Relaxed crystal structures

CuAlTeSe (Cc), relaxed in r2SCAN:
{"group": "Cc", "cell": {"a": 8.217, "b": 8.218, "c": 7.031, "beta": 124.95}, "sites": [["Cu", "4a", 0, 0.1375, 0], ["Al", "4a", 0.0246, 0.3871, 0.4992], ["Te", "4a", 0.1354, 0.1217, 0.7498], ["Se", "4a", 0.1385, 0.3758, 0.2493]]}

CuAlSeS (Cc), relaxed in r2SCAN:
{"group": "Cc", "cell": {"a": 7.69, "b": 7.689, "c": 6.634, "beta": 125.9}, "sites": [["Cu", "4a", 0, 0.1105, 0], ["Al", "4a", -0.0212, 0.3686, 0.5001], ["S", "4a", 0.1142, 0.1299, 0.7501], ["Se", "4a", 0.1098, 0.3749, 0.2504]]}

CuGaTeSe (Cc), relaxed in r2SCAN:
{"group": "Cc", "cell": {"a": 8.235, "b": 8.231, "c": 7.061, "beta": 125.06}, "sites": [["Cu", "4a", 0, 0.138, 0], ["Ga", "4a", 0.0234, 0.3851, 0.4992], ["Te", "4a", 0.133, 0.1195, 0.75], ["Se", "4a", 0.1409, 0.3729, 0.2491]]}
